Relaxed crystal structures

BaPd2Zn9 (I41/amd), relaxed in r2SCAN:
{"group": "I4_1/amd", "origin": 2, "cell": {"a": 10.735, "c": 7.007}, "sites": [["Ba", "4a", 0, 0.75, 0.125], ["Pd", "8d", 0, 0, 0.5], ["Zn", "4b", 0, 0.25, 0.375], ["Zn", "32i", 0.1248, 0.0412, 0.1895]]}

BaZnSi (P63/mmc), relaxed in r2SCAN:
{"group": "P6_3/mmc", "cell": {"a": 4.356, "c": 9.816}, "sites": [["Ba", "2a", 0, 0, 0], ["Zn", "2c", "1/3", "2/3", 0.25], ["Si", "2d", "1/3", "2/3", 0.75]]}

BaPtZn (P213), relaxed in r2SCAN:
{"group": "P2_13", "cell": {"a": 6.864}, "sites": [["Ba", "4a", 0.1641, 0.1641, 0.1641], ["Pt", "4a", 0.4274, 0.4274, 0.4274], ["Zn", "4a", 0.8438, 0.8438, 0.8438]]}

BaPtZn (P63/mmc), relaxed in r2SCAN:
{"group": "P6_3/mmc", "cell": {"a": 4.43, "c": 9.2}, "sites": [["Ba", "2a", 0, 0, 0], ["Pt", "2c", "1/3", "2/3", 0.25], ["Zn", "2d", "1/3", "2/3", 0.75]]}

BaZnSi (P-6m2), relaxed in r2SCAN:
{"group": "P-6m2", "cell": {"a": 4.337, "c": 4.92}, "sites": [["Ba", "1a", 0, 0, 0], ["Zn", "1d", "1/3", "2/3", 0.5], ["Si", "1f", "2/3", "1/3", 0.5]]}

BaZnSi (P-6m2), relaxed in PBEsol:
{"group": "P-6m2", "cell": {"a": 4.29, "c": 4.83}, "sites": [["Ba", "1a", 0, 0, 0], ["Zn", "1d", "1/3", "2/3", 0.5], ["Si", "1f", "2/3", "1/3", 0.5]]}

BaZn2Si2 (I4/mmm), relaxed in r2SCAN:
{"group": "I4/mmm", "cell": {"a": 4.491, "c": 10.13}, "sites": [["Ba", "2a", 0, 0, 0], ["Zn", "4d", 0, 0.5, 0.25], ["Si", "4e", 0, 0, 0.3795]]}

BaZnGe (P-6m2), relaxed in r2SCAN:
{"group": "P-6m2", "cell": {"a": 4.401, "c": 4.916}, "sites": [["Ba", "1a", 0, 0, 0], ["Zn", "1d", "1/3", "2/3", 0.5], ["Ge", "1f", "2/3", "1/3", 0.5]]}

BaLa3Zn4 (Im-3m), relaxed in r2SCAN:
{"group": "Im-3m", "cell": {"a": 7.64}, "sites": [["Ba", "2a", 0, 0, 0], ["La", "6b", 0, 0.5, 0.5], ["Zn", "8c", 0.25, 0.25, 0.25]]}
